Relaxed structures from a DFT study of an adlayer of N(CH3)2 on Si-terminated IrSi(011) (axes b < a < c)

They can include metastable forms and reference structures, such as a clean host or a free molecule. Learned potentials proposed many of the starting structures, and made any amorphous part.

A slab (C12H36Ir48N6Si48), relaxed in rev-vdW-DF2 with the first 48 atoms held:
150
Lattice="13.176 0 0 -5.5698 11.9409 0 0 0 25" pbc="T T F"
Si 6.923 2.416 6
Si -0.296 2.818 6
Si 2.237 5.401 6
Si 8.194 5.803 6
Si -2.449 8.386 6
Si 3.507 8.788 6
Si 6.04 11.371 6
Si -1.179 11.774 6
Ir 0.398 0.6 6.788
Ir 4.62 2.107 6.788
Ir 8.888 3.585 6.788
Ir -0.066 5.092 6.788
Ir 4.201 6.571 6.788
Ir 8.423 8.078 6.788
Ir -0.485 9.556 6.788
Ir 3.737 11.063 6.788
Ir 6.696 0.194 7.05
Ir 10.963 1.672 7.05
Ir 2.009 3.179 7.05
Ir 6.277 4.657 7.05
Ir -2.677 6.164 7.05
Ir 1.59 7.643 7.05
Ir 5.812 9.15 7.05
Ir -3.096 10.628 7.05
Si 2.703 0.961 7.837
Si 8.66 1.364 7.837
Si 11.193 3.947 7.837
Si 3.973 4.349 7.837
Si 6.506 6.932 7.837
Si -0.713 7.334 7.837
Si 1.82 9.917 7.837
Si 7.777 10.319 7.837
Si 12.434 0.724 8.916
Si 5.215 1.126 8.916
Si 7.747 3.709 8.916
Si 0.528 4.111 8.916
Si 3.061 6.694 8.916
Si 9.018 7.096 8.916
Si -1.625 9.68 8.916
Si 4.331 10.082 8.916
Ir 10.131 0.415 9.704
Ir 1.222 1.894 9.704
Ir 5.444 3.401 9.704
Ir 9.712 4.879 9.704
Ir 0.758 6.386 9.704
Ir 5.025 7.864 9.704
Ir -3.929 9.371 9.704
Ir 0.339 10.849 9.704
Ir 7.508 1.5 9.896
Ir -1.371 2.964 9.883
Ir 2.825 4.488 9.888
Ir 7.117 5.947 9.893
Ir -1.859 7.466 9.895
Ir 2.433 8.938 9.882
Ir 6.629 10.461 9.875
Ir -2.263 11.918 9.896
Si 3.493 2.277 10.706
Si 9.514 2.638 10.696
Si -1.18 5.241 10.726
Si 4.818 5.62 10.717
Si 7.315 8.237 10.68
Si 0.134 8.614 10.688
Si 2.626 11.23 10.716
Si -4.563 11.609 10.721
Si 0.117 2.08 11.925
Si 6.068 2.476 11.921
Si 8.613 5.055 11.925
Si 1.385 5.445 11.934
Si 3.928 8.04 11.925
Si -3.259 8.431 11.882
Si -0.795 11.056 11.882
Si 5.193 11.458 11.919
Ir 5.955 9.219 12.447
Ir 6.842 0.24 12.538
Ir 10.948 1.84 12.505
Ir 2.139 3.228 12.518
Ir 6.27 4.809 12.504
Ir -2.535 6.217 12.508
Ir 1.597 7.773 12.47
Ir -3.121 10.778 12.529
Ir 4.149 1.3 12.706
Ir 8.339 2.816 12.692
Ir 3.666 5.795 12.744
Ir 7.96 7.256 12.709
Ir -1.017 8.788 12.718
Ir 3.301 10.248 12.72
Ir 7.453 11.798 12.741
Ir -0.545 4.278 12.764
Si 8.165 9.554 13.373
Si 0.972 9.948 13.37
Si 9.075 0.626 13.616
Si 1.86 1.014 13.626
Si 4.349 3.565 13.629
Si 10.306 3.952 13.631
Si -0.334 6.57 13.606
Si 5.657 6.96 13.586
H 5.339 1.442 15.208
H 7.957 3.956 15.229
H 3.553 7.876 15.232
N 9.253 0.535 15.347
H 11.222 1.275 15.326
N 4.649 3.427 15.337
N 10.055 4.13 15.342
H 1.473 5.272 15.33
N -0.053 6.713 15.32
N 5.594 7.367 15.281
N 1.775 1.068 15.365
H 1.509 3.143 15.398
H -1.456 8.269 15.541
H 7.639 6.978 15.592
H -3.505 10.941 15.625
H -1.074 4.346 15.731
H 4.04 5.392 15.738
H 1.743 11.733 15.682
C 4.437 8.011 15.874
C 10.534 0.738 15.998
C 5.14 2.216 15.966
C 8.758 4.016 15.983
C 1.008 6.005 16.005
H 4.602 9.101 15.995
C 1.427 2.281 16.076
C 6.805 7.523 16.059
C -0.597 7.826 16.071
H 7.107 8.59 16.149
H 0.157 8.629 16.227
C -3.811 11.825 16.203
C 2.692 11.87 16.218
C 11.146 4.335 16.271
C 4.421 4.511 16.269
H 1.798 6.703 16.343
H 5.437 11.711 16.269
H 0.388 2.239 16.462
H 6.083 2.417 16.512
H 8.702 3.111 16.62
H 8.568 4.897 16.627
H 3.027 10.884 16.598
H -4.817 11.638 16.63
H 4.407 1.813 16.692
H 5.355 4.798 16.791
H -2.136 5.293 16.815
H 10.409 1.322 16.93
H 2.1 2.439 16.941
H 0.628 5.473 16.9
H 4.221 7.586 16.873
H 2.465 0.005 17.046
H 11.18 3.52 17.021
H 3.679 4.216 17.038
H 8.073 0.58 17.094
H 6.656 7.127 17.082
H -0.94 7.487 17.067

A slab (C12H36Ir48N6Si48), relaxed in rev-vdW-DF2 with the first 48 atoms held:
150
Lattice="13.176 0 0 -5.5698 11.9409 0 0 0 25" pbc="T T F"
Si 6.923 2.416 6
Si -0.296 2.818 6
Si 2.237 5.401 6
Si 8.194 5.803 6
Si -2.449 8.386 6
Si 3.507 8.788 6
Si 6.04 11.371 6
Si -1.179 11.774 6
Ir 0.398 0.6 6.788
Ir 4.62 2.107 6.788
Ir 8.888 3.585 6.788
Ir -0.066 5.092 6.788
Ir 4.201 6.571 6.788
Ir 8.423 8.078 6.788
Ir -0.485 9.556 6.788
Ir 3.737 11.063 6.788
Ir 6.696 0.194 7.05
Ir 10.963 1.672 7.05
Ir 2.009 3.179 7.05
Ir 6.277 4.657 7.05
Ir -2.677 6.164 7.05
Ir 1.59 7.643 7.05
Ir 5.812 9.15 7.05
Ir -3.096 10.628 7.05
Si 2.703 0.961 7.837
Si 8.66 1.364 7.837
Si 11.193 3.947 7.837
Si 3.973 4.349 7.837
Si 6.506 6.932 7.837
Si -0.713 7.334 7.837
Si 1.82 9.917 7.837
Si 7.777 10.319 7.837
Si 12.434 0.724 8.916
Si 5.215 1.126 8.916
Si 7.747 3.709 8.916
Si 0.528 4.111 8.916
Si 3.061 6.694 8.916
Si 9.018 7.096 8.916
Si -1.625 9.68 8.916
Si 4.331 10.082 8.916
Ir 10.131 0.415 9.704
Ir 1.222 1.894 9.704
Ir 5.444 3.401 9.704
Ir 9.712 4.879 9.704
Ir 0.758 6.386 9.704
Ir 5.025 7.864 9.704
Ir -3.929 9.371 9.704
Ir 0.339 10.849 9.704
Ir 7.509 1.497 9.899
Ir -1.368 2.967 9.886
Ir 2.824 4.487 9.889
Ir 7.118 5.947 9.871
Ir -1.862 7.469 9.898
Ir 2.43 8.941 9.88
Ir 6.628 10.454 9.895
Ir -2.26 11.918 9.888
Si 3.492 2.274 10.704
Si 9.519 2.637 10.692
Si -1.191 5.25 10.73
Si 4.814 5.628 10.689
Si 7.323 8.233 10.707
Si 0.124 8.619 10.687
Si 2.629 11.226 10.728
Si -4.556 11.599 10.72
Si 0.117 2.073 11.933
Si 6.073 2.462 11.918
Si 8.63 5.06 11.915
Si 1.385 5.448 11.923
Si 3.901 8.073 11.88
Si -3.302 8.455 11.932
Si -0.799 11.057 11.883
Si 5.193 11.434 11.923
Ir 6.28 4.8 12.449
Ir 6.84 0.237 12.545
Ir 10.953 1.828 12.497
Ir 2.133 3.225 12.513
Ir -2.525 6.229 12.536
Ir 1.594 7.786 12.451
Ir 5.961 9.186 12.513
Ir -3.12 10.785 12.523
Ir 4.148 1.307 12.711
Ir 8.347 2.811 12.686
Ir 3.66 5.789 12.729
Ir 7.988 7.249 12.72
Ir -1.029 8.787 12.726
Ir 3.297 10.258 12.749
Ir 7.444 11.771 12.724
Ir -0.541 4.282 12.76
Si 5.656 6.958 13.37
Si 0.963 9.948 13.37
Si 9.083 0.636 13.625
Si 1.857 0.991 13.62
Si 4.348 3.573 13.614
Si 10.309 3.957 13.624
Si -0.307 6.572 13.604
Si 8.162 9.579 13.613
H 7.951 3.87 15.174
H 1.462 5.023 15.172
H 4.956 1.429 15.326
H 11.173 1.436 15.336
H 0.682 2.905 15.309
N 4.683 3.517 15.321
N 10.028 4.184 15.326
N 0.173 6.686 15.28
H -2.961 8.733 15.315
N 8.21 9.351 15.344
N 9.253 0.576 15.357
N 1.748 1.1 15.353
H 4.47 5.588 15.627
H -0.847 8.501 15.583
H 6.17 9.8 15.591
H -2.826 11.219 15.648
H 1.793 11.652 15.693
H -1.13 4.548 15.753
C 8.713 4.112 15.932
C 1.18 5.825 15.87
C 10.493 0.918 16.029
C 1.114 2.204 16.039
C 5.083 2.295 15.995
C -3.848 8.663 15.961
H 2.093 6.405 16.109
H 9.113 7.586 16.117
C -0.144 7.834 16.102
C 6.987 9.286 16.119
C 2.226 0.052 16.231
C 4.749 4.682 16.182
C 2.729 11.86 16.232
H 6.148 2.338 16.3
C -2.099 4.519 16.265
H 6.664 8.237 16.298
H 0.767 8.423 16.341
H 11.01 0.01 16.402
H 8.442 5.083 16.395
H 5.767 4.823 16.595
H 3.127 10.906 16.63
H 0.3 1.841 16.698
H 1.837 2.762 16.667
H 8.68 3.338 16.725
H -2.274 5.508 16.732
H 0.815 5.367 16.811
H -4.178 11.517 16.78
H 10.298 1.572 16.9
H 4.477 2.135 16.907
H -3.604 9.11 16.945
H 2.936 0.463 16.975
H 4.051 4.575 17.035
H 8.061 0.571 17.095
H 11.132 3.766 17.076
H -0.603 7.518 17.059
H 7.13 9.765 17.106

A slab (C12H36Ir48N6Si48), relaxed in rev-vdW-DF2 with the first 48 atoms held:
150
Lattice="13.176 0 0 -5.5698 11.9409 0 0 0 25" pbc="T T F"
Si 6.923 2.416 6
Si -0.296 2.818 6
Si 2.237 5.401 6
Si 8.194 5.803 6
Si -2.449 8.386 6
Si 3.507 8.788 6
Si 6.04 11.371 6
Si -1.179 11.774 6
Ir 0.398 0.6 6.788
Ir 4.62 2.107 6.788
Ir 8.888 3.585 6.788
Ir -0.066 5.092 6.788
Ir 4.201 6.571 6.788
Ir 8.423 8.078 6.788
Ir -0.485 9.556 6.788
Ir 3.737 11.063 6.788
Ir 6.696 0.194 7.05
Ir 10.963 1.672 7.05
Ir 2.009 3.179 7.05
Ir 6.277 4.657 7.05
Ir -2.677 6.164 7.05
Ir 1.59 7.643 7.05
Ir 5.812 9.15 7.05
Ir -3.096 10.628 7.05
Si 2.703 0.961 7.837
Si 8.66 1.364 7.837
Si 11.193 3.947 7.837
Si 3.973 4.349 7.837
Si 6.506 6.932 7.837
Si -0.713 7.334 7.837
Si 1.82 9.917 7.837
Si 7.777 10.319 7.837
Si 12.434 0.724 8.916
Si 5.215 1.126 8.916
Si 7.747 3.709 8.916
Si 0.528 4.111 8.916
Si 3.061 6.694 8.916
Si 9.018 7.096 8.916
Si -1.625 9.68 8.916
Si 4.331 10.082 8.916
Ir 10.131 0.415 9.704
Ir 1.222 1.894 9.704
Ir 5.444 3.401 9.704
Ir 9.712 4.879 9.704
Ir 0.758 6.386 9.704
Ir 5.025 7.864 9.704
Ir -3.929 9.371 9.704
Ir 0.339 10.849 9.704
Ir 7.504 1.494 9.892
Ir -1.369 2.963 9.882
Ir 2.826 4.484 9.884
Ir 7.115 5.946 9.873
Ir -1.862 7.471 9.872
Ir 2.424 8.938 9.901
Ir 6.631 10.46 9.899
Ir -2.257 11.914 9.89
Si 3.507 2.262 10.698
Si 9.509 2.638 10.683
Si -1.179 5.247 10.695
Si 4.811 5.628 10.694
Si 7.321 8.237 10.696
Si 0.113 8.628 10.71
Si 2.607 11.232 10.74
Si -4.537 11.587 10.736
Si 0.121 2.068 11.923
Si 6.078 2.452 11.923
Si 8.611 5.05 11.913
Si 1.416 5.43 11.882
Si 3.87 8.062 11.887
Si -3.31 8.484 11.922
Si -0.749 11.035 11.934
Si 5.193 11.425 11.927
Ir 10.955 1.819 12.466
Ir 2.146 3.218 12.478
Ir 6.273 4.789 12.455
Ir -2.545 6.237 12.46
Ir 1.55 7.772 12.503
Ir 5.945 9.18 12.493
Ir 6.855 0.244 12.579
Ir -3.106 10.808 12.582
Ir 4.157 1.297 12.718
Ir 8.358 2.81 12.691
Ir -0.554 4.266 12.74
Ir 3.663 5.784 12.74
Ir 7.979 7.248 12.702
Ir -1.052 8.816 12.732
Ir 3.276 10.242 12.74
Ir 7.451 11.773 12.729
Si -0.33 6.567 13.379
Si 5.657 6.958 13.363
Si 9.097 0.626 13.633
Si 1.847 1.032 13.637
Si 4.345 3.561 13.614
Si 10.319 3.956 13.603
Si 8.155 9.57 13.603
Si 0.98 9.941 13.62
H 11.4 1.257 15.171
H 1.414 3.341 15.226
N 9.391 0.646 15.349
H 5.334 1.558 15.312
N 4.665 3.548 15.322
H 8.072 3.684 15.263
N 10.104 4.235 15.305
H -2.963 8.695 15.321
N 8.195 9.3 15.327
N 1.759 1.269 15.36
N 0.77 9.863 15.35
H -0.836 11.223 15.354
H -1.082 4.829 15.642
H 4.136 5.567 15.593
H 2.252 8.386 15.578
H 6.157 9.757 15.574
H 7.44 0.047 15.826
H -3.406 11.201 15.794
C 10.683 0.936 15.942
C 5.156 2.378 16.023
C 1.394 2.532 15.972
C 8.811 4.119 15.955
C -3.856 8.641 15.964
C -0.318 10.532 16.035
C 1.418 8.832 16.138
C 6.974 9.25 16.107
C 4.525 4.715 16.17
C -2.038 4.752 16.179
H 9.108 7.57 16.156
C 1.857 0.178 16.308
C 8.391 0.265 16.325
H 8.434 5.112 16.275
H 6.652 8.204 16.303
H 11.094 0.039 16.448
H 0.374 2.483 16.407
H 0.711 8.017 16.404
H -1.063 9.803 16.411
H 6.111 2.603 16.538
H 5.496 5.008 16.617
H -2.302 5.754 16.573
H 10.596 1.739 16.699
H 4.434 2.031 16.789
H 2.096 2.786 16.789
H -4.679 11.927 16.815
H 8.878 3.477 16.855
H -3.62 9.118 16.936
H 0.052 11.108 16.907
H 3.133 11.306 16.891
H -1.888 4.078 17.046
H 3.817 4.516 16.998
H 2.606 0.416 17.089
H 8.233 1.082 17.056
H 1.811 9.256 17.082
H 7.122 9.744 17.086

A slab (C12H36Ir48N6Si48), relaxed in rev-vdW-DF2 with the first 48 atoms held:
150
Lattice="13.176 0 0 -5.5698 11.9409 0 0 0 25" pbc="T T F"
Si 6.923 2.416 6
Si -0.296 2.818 6
Si 2.237 5.401 6
Si 8.194 5.803 6
Si -2.449 8.386 6
Si 3.507 8.788 6
Si 6.04 11.371 6
Si -1.179 11.774 6
Ir 0.398 0.6 6.788
Ir 4.62 2.107 6.788
Ir 8.888 3.585 6.788
Ir -0.066 5.092 6.788
Ir 4.201 6.571 6.788
Ir 8.423 8.078 6.788
Ir -0.485 9.556 6.788
Ir 3.737 11.063 6.788
Ir 6.696 0.194 7.05
Ir 10.963 1.672 7.05
Ir 2.009 3.179 7.05
Ir 6.277 4.657 7.05
Ir -2.677 6.164 7.05
Ir 1.59 7.643 7.05
Ir 5.812 9.15 7.05
Ir -3.096 10.628 7.05
Si 2.703 0.961 7.837
Si 8.66 1.364 7.837
Si 11.193 3.947 7.837
Si 3.973 4.349 7.837
Si 6.506 6.932 7.837
Si -0.713 7.334 7.837
Si 1.82 9.917 7.837
Si 7.777 10.319 7.837
Si 12.434 0.724 8.916
Si 5.215 1.126 8.916
Si 7.747 3.709 8.916
Si 0.528 4.111 8.916
Si 3.061 6.694 8.916
Si 9.018 7.096 8.916
Si -1.625 9.68 8.916
Si 4.331 10.082 8.916
Ir 10.131 0.415 9.704
Ir 1.222 1.894 9.704
Ir 5.444 3.401 9.704
Ir 9.712 4.879 9.704
Ir 0.758 6.386 9.704
Ir 5.025 7.864 9.704
Ir -3.929 9.371 9.704
Ir 0.339 10.849 9.704
Ir 7.51 1.497 9.898
Ir -1.371 2.964 9.887
Ir 2.824 4.487 9.891
Ir 7.119 5.949 9.874
Ir -1.862 7.468 9.893
Ir 2.43 8.94 9.88
Ir 6.627 10.454 9.895
Ir -2.26 11.919 9.887
Si 3.491 2.276 10.707
Si 9.519 2.634 10.702
Si -1.184 5.245 10.722
Si 4.815 5.629 10.691
Si 7.318 8.236 10.701
Si 0.127 8.618 10.682
Si 2.631 11.225 10.728
Si -4.562 11.603 10.716
Si 0.114 2.071 11.942
Si 6.08 2.471 11.918
Si 8.63 5.059 11.915
Si 1.384 5.446 11.931
Si 3.894 8.074 11.881
Si -3.297 8.459 11.917
Si -0.793 11.062 11.88
Si 5.192 11.434 11.925
Ir 6.841 0.241 12.539
Ir 10.952 1.819 12.515
Ir 2.129 3.22 12.523
Ir 6.286 4.812 12.454
Ir -2.527 6.231 12.515
Ir 1.586 7.784 12.452
Ir 5.95 9.183 12.504
Ir -3.113 10.794 12.498
Ir 4.157 1.315 12.71
Ir 8.351 2.819 12.699
Ir 3.656 5.789 12.728
Ir 7.991 7.27 12.718
Ir -1.032 8.793 12.711
Ir 7.45 11.762 12.733
Ir -0.542 4.279 12.756
Ir 3.293 10.262 12.753
Si 5.65 6.965 13.375
Si 0.96 9.945 13.372
Si 9.073 0.634 13.637
Si 1.869 0.979 13.626
Si 4.349 3.579 13.61
Si 10.318 3.961 13.623
Si -0.326 6.576 13.598
Si 8.17 9.557 13.606
H 7.965 4.202 15.173
H 5.258 1.513 15.299
N 4.715 3.546 15.312
N 10.064 4.236 15.324
H 1.435 5.159 15.287
N 0.012 6.709 15.303
N 8.208 9.439 15.348
N 9.159 0.597 15.377
N 1.87 1.044 15.366
H 0.836 2.868 15.424
H 9.219 7.59 15.409
H 11.072 1.47 15.452
H 4.241 5.573 15.623
H -1.302 8.335 15.574
H -2.727 11.131 15.562
H 7.204 11.265 15.612
H 1.698 11.647 15.634
H -1.062 4.361 15.741
C 8.752 4.276 15.94
C 1.092 5.977 15.937
C 5.326 2.397 15.954
C 8.526 8.192 16.018
C 10.337 0.997 16.121
C 1.359 2.18 16.105
H 1.959 6.637 16.137
C -0.435 7.859 16.061
C 7.294 10.281 16.1
C 2.55 0.051 16.18
H 6.398 2.576 16.167
C 4.678 4.72 16.162
H 7.619 7.578 16.208
H 0.362 8.63 16.159
H 6.278 9.836 16.161
C 2.601 11.882 16.214
C -2.026 4.436 16.26
H 5.692 5.008 16.506
H 8.611 5.223 16.495
H 10.811 0.122 16.604
H 2.172 2.746 16.602
H 3.457 0.473 16.652
H 8.619 3.444 16.66
H -2.085 5.433 16.739
H 2.997 10.944 16.651
H 10.069 1.71 16.924
H 0.646 1.847 16.886
H 4.825 2.174 16.915
H 0.763 5.546 16.904
H 9.002 8.397 16.997
H -3.68 11.634 16.991
H 7.879 0.605 17.05
H 11.125 3.671 17.06
H 4.059 4.529 17.06
H -0.733 7.553 17.082
H 7.662 10.429 17.131

A slab (C14H42Ir48N7Si48), relaxed in rev-vdW-DF2 with the first 48 atoms held:
159
Lattice="13.176 0 0 -5.5698 11.9409 0 0 0 25" pbc="T T F"
Si 6.923 2.416 6
Si -0.296 2.818 6
Si 2.237 5.401 6
Si 8.194 5.803 6
Si -2.449 8.386 6
Si 3.507 8.788 6
Si 6.04 11.371 6
Si -1.179 11.774 6
Ir 0.398 0.6 6.788
Ir 4.62 2.107 6.788
Ir 8.888 3.585 6.788
Ir -0.066 5.092 6.788
Ir 4.201 6.571 6.788
Ir 8.423 8.078 6.788
Ir -0.485 9.556 6.788
Ir 3.737 11.063 6.788
Ir 6.696 0.194 7.05
Ir 10.963 1.672 7.05
Ir 2.009 3.179 7.05
Ir 6.277 4.657 7.05
Ir -2.677 6.164 7.05
Ir 1.59 7.643 7.05
Ir 5.812 9.15 7.05
Ir -3.096 10.628 7.05
Si 2.703 0.961 7.837
Si 8.66 1.364 7.837
Si 11.193 3.947 7.837
Si 3.973 4.349 7.837
Si 6.506 6.932 7.837
Si -0.713 7.334 7.837
Si 1.82 9.917 7.837
Si 7.777 10.319 7.837
Si 12.434 0.724 8.916
Si 5.215 1.126 8.916
Si 7.747 3.709 8.916
Si 0.528 4.111 8.916
Si 3.061 6.694 8.916
Si 9.018 7.096 8.916
Si -1.625 9.68 8.916
Si 4.331 10.082 8.916
Ir 10.131 0.415 9.704
Ir 1.222 1.894 9.704
Ir 5.444 3.401 9.704
Ir 9.712 4.879 9.704
Ir 0.758 6.386 9.704
Ir 5.025 7.864 9.704
Ir -3.929 9.371 9.704
Ir 0.339 10.849 9.704
Ir 7.512 1.504 9.899
Ir -1.368 2.969 9.892
Ir 2.826 4.488 9.887
Ir 7.118 5.947 9.885
Ir -1.861 7.473 9.897
Ir 2.436 8.941 9.88
Ir 6.627 10.458 9.881
Ir -2.26 11.922 9.883
Si 3.492 2.275 10.713
Si 9.523 2.635 10.706
Si -1.188 5.253 10.724
Si 4.823 5.623 10.712
Si 7.307 8.24 10.7
Si 0.134 8.616 10.682
Si 2.631 11.229 10.715
Si -4.559 11.602 10.71
Si 0.125 2.084 11.939
Si 6.072 2.487 11.917
Si 8.622 5.063 11.921
Si 1.389 5.455 11.932
Si 3.945 8.048 11.926
Si -3.303 8.461 11.934
Si -0.794 11.065 11.877
Si 5.191 11.454 11.924
Ir 6.842 0.249 12.525
Ir 10.956 1.832 12.526
Ir 2.146 3.237 12.524
Ir 6.277 4.822 12.502
Ir -2.538 6.237 12.515
Ir 1.605 7.788 12.453
Ir 5.969 9.219 12.486
Ir -3.112 10.79 12.497
Ir 4.156 1.302 12.716
Ir 8.348 2.825 12.7
Ir 3.661 5.8 12.724
Ir 7.96 7.257 12.706
Ir -1.025 8.794 12.71
Ir 3.303 10.256 12.73
Ir 7.455 11.781 12.717
Ir -0.54 4.292 12.756
Si 0.97 9.953 13.351
Si 9.067 0.627 13.626
Si 1.854 0.982 13.617
Si 4.375 3.581 13.608
Si 10.316 3.969 13.62
Si -0.324 6.587 13.599
Si 5.651 6.971 13.599
Si 8.156 9.556 13.595
H 6.301 2.059 15.073
H 0.022 2.377 15.227
H 7.988 4.171 15.243
H 3.56 8.019 15.217
N 1.698 1.12 15.35
N 4.763 3.48 15.307
N 10.09 4.2 15.329
H 1.249 5.003 15.316
N 0.038 6.72 15.301
N 5.506 7.225 15.315
H -3.266 8.152 15.333
N 8.29 9.481 15.328
N 9.144 0.571 15.368
H 11.079 1.381 15.435
H -0.955 8.564 15.507
H 7.505 6.676 15.628
H 6.484 10.5 15.595
H 1.669 11.649 15.621
H -1.039 4.395 15.692
H -2.137 11.93 15.715
H 3.609 5.156 15.774
C 5.693 2.516 15.867
C 4.377 7.882 15.942
C 0.736 2.004 15.975
C 8.801 4.142 15.985
C 0.983 5.85 15.966
C -3.753 8.881 16
C 10.337 0.929 16.108
C -0.27 7.91 16.065
C 7.42 10.306 16.142
C -1.987 4.417 16.241
H 1.909 6.402 16.213
C 6.598 6.904 16.207
C 2.574 11.872 16.202
C 2.686 0.586 16.263
C 4.085 4.306 16.28
H 0.647 8.497 16.294
H 4.66 8.88 16.333
H -2.994 9.625 16.309
H 5.184 1.701 16.414
H 1.231 2.876 16.447
H 7.87 11.281 16.394
H 10.79 0.038 16.583
H 6.369 3.02 16.581
H 8.69 3.218 16.586
H 2.954 10.926 16.64
H 8.686 5.002 16.671
H 3.21 1.397 16.801
H 0.166 1.479 16.768
H 3.302 3.749 16.834
H -2.072 5.397 16.751
H 6.364 6.028 16.842
H 3.993 7.288 16.794
H 10.101 1.644 16.919
H 0.57 5.454 16.915
H 6.823 7.75 16.878
H 9.092 8.342 16.91
H 7.861 0.598 17.039
H 11.221 3.63 17.02
H 4.799 4.698 17.027
H -0.748 7.644 17.027
H -3.353 11.88 17.029
H 7.169 9.79 17.088

A slab (C14H42Ir48N7Si48), relaxed in rev-vdW-DF2 with the first 48 atoms held:
159
Lattice="13.176 0 0 -5.5698 11.9409 0 0 0 25" pbc="T T F"
Si 6.923 2.416 6
Si -0.296 2.818 6
Si 2.237 5.401 6
Si 8.194 5.803 6
Si -2.449 8.386 6
Si 3.507 8.788 6
Si 6.04 11.371 6
Si -1.179 11.774 6
Ir 0.398 0.6 6.788
Ir 4.62 2.107 6.788
Ir 8.888 3.585 6.788
Ir -0.066 5.092 6.788
Ir 4.201 6.571 6.788
Ir 8.423 8.078 6.788
Ir -0.485 9.556 6.788
Ir 3.737 11.063 6.788
Ir 6.696 0.194 7.05
Ir 10.963 1.672 7.05
Ir 2.009 3.179 7.05
Ir 6.277 4.657 7.05
Ir -2.677 6.164 7.05
Ir 1.59 7.643 7.05
Ir 5.812 9.15 7.05
Ir -3.096 10.628 7.05
Si 2.703 0.961 7.837
Si 8.66 1.364 7.837
Si 11.193 3.947 7.837
Si 3.973 4.349 7.837
Si 6.506 6.932 7.837
Si -0.713 7.334 7.837
Si 1.82 9.917 7.837
Si 7.777 10.319 7.837
Si 12.434 0.724 8.916
Si 5.215 1.126 8.916
Si 7.747 3.709 8.916
Si 0.528 4.111 8.916
Si 3.061 6.694 8.916
Si 9.018 7.096 8.916
Si -1.625 9.68 8.916
Si 4.331 10.082 8.916
Ir 10.131 0.415 9.704
Ir 1.222 1.894 9.704
Ir 5.444 3.401 9.704
Ir 9.712 4.879 9.704
Ir 0.758 6.386 9.704
Ir 5.025 7.864 9.704
Ir -3.929 9.371 9.704
Ir 0.339 10.849 9.704
Ir 7.513 1.502 9.887
Ir -1.372 2.962 9.885
Ir 2.826 4.488 9.897
Ir 7.122 5.955 9.88
Ir -1.862 7.473 9.881
Ir 2.426 8.936 9.883
Ir 6.629 10.459 9.899
Ir -2.251 11.924 9.892
Si 3.499 2.267 10.723
Si 9.509 2.638 10.712
Si -1.183 5.255 10.699
Si 4.821 5.63 10.682
Si 7.317 8.244 10.715
Si 0.128 8.617 10.709
Si 2.609 11.23 10.713
Si -4.536 11.591 10.706
Si 0.133 2.076 11.921
Si 6.076 2.469 11.931
Si 8.632 5.062 11.926
Si 1.384 5.475 11.933
Si 3.893 8.079 11.877
Si -3.298 8.468 11.924
Si -0.758 11.038 11.939
Si 5.189 11.441 11.917
Ir 6.833 0.251 12.523
Ir 10.964 1.835 12.501
Ir 2.149 3.251 12.515
Ir 6.292 4.802 12.453
Ir -2.52 6.233 12.487
Ir 1.575 7.803 12.497
Ir 5.959 9.203 12.525
Ir -3.103 10.786 12.525
Ir 8.348 2.814 12.724
Ir -0.529 4.271 12.704
Ir 3.662 5.808 12.711
Ir 7.989 7.27 12.729
Ir -1.034 8.794 12.718
Ir 3.272 10.256 12.716
Ir 7.465 11.779 12.7
Ir 4.147 1.306 12.755
Si 5.656 6.967 13.351
Si 9.062 0.594 13.607
Si 1.828 0.981 13.621
Si 4.363 3.6 13.598
Si 10.339 3.984 13.598
Si -0.332 6.568 13.595
Si 8.184 9.581 13.626
Si 0.97 9.936 13.617
H 5.416 11.011 15.072
H -0.497 1.17 15.248
H 8.256 5.037 15.224
H -0.87 11.321 15.228
N 9.449 0.492 15.307
N 1.604 1.208 15.331
H 5.937 2.011 15.311
N 4.728 3.73 15.3
N 10.198 4.233 15.315
H 1.427 5.16 15.325
N -0.193 6.489 15.327
N 0.813 10.073 15.35
N 8.262 9.522 15.368
H -2.975 10.32 15.434
H 3.742 5.578 15.509
H -0.981 3.671 15.621
H -1.988 7.527 15.596
H 6.352 8.667 15.62
H 3.651 1.409 15.691
H 2.558 8.956 15.713
H 8.303 2.174 15.773
C 9.075 4.895 15.947
C 4.81 11.471 15.867
C 0.317 1.142 15.988
C 5.674 2.859 15.962
C 0.942 5.888 15.995
C -0.154 10.95 15.976
C 4.424 4.92 16.066
C -1.058 7.312 16.147
C -3.719 9.872 16.108
C 2.705 1.427 16.242
H 6.601 3.41 16.205
C 11.292 3.906 16.203
C 7.259 8.885 16.201
C 8.772 1.32 16.279
H 5.342 5.503 16.298
H 9.364 5.891 16.339
H 1.701 6.632 16.302
C 1.807 9.548 16.262
H -0.598 8.278 16.418
H 4.304 10.658 16.418
H 0.336 11.824 16.448
H 11.059 0.036 16.576
H 0.21 0.216 16.587
H 7.635 7.936 16.637
H -3.271 8.977 16.581
H 0.2 2 16.676
H 7.984 0.766 16.829
H 2.617 2.405 16.754
H 11.055 3.031 16.84
H 8.69 4.302 16.799
H -0.722 10.421 16.767
H 2.326 10.364 16.798
H 5.264 2.464 16.913
H -1.651 4.751 16.873
H 0.614 5.348 16.904
H -3.95 10.588 16.92
H 2.74 0.637 17.018
H 9.485 1.706 17.029
H 3.943 4.653 17.028
H 1.345 8.898 17.03
H 6.979 9.551 17.04
H -1.324 6.786 17.084
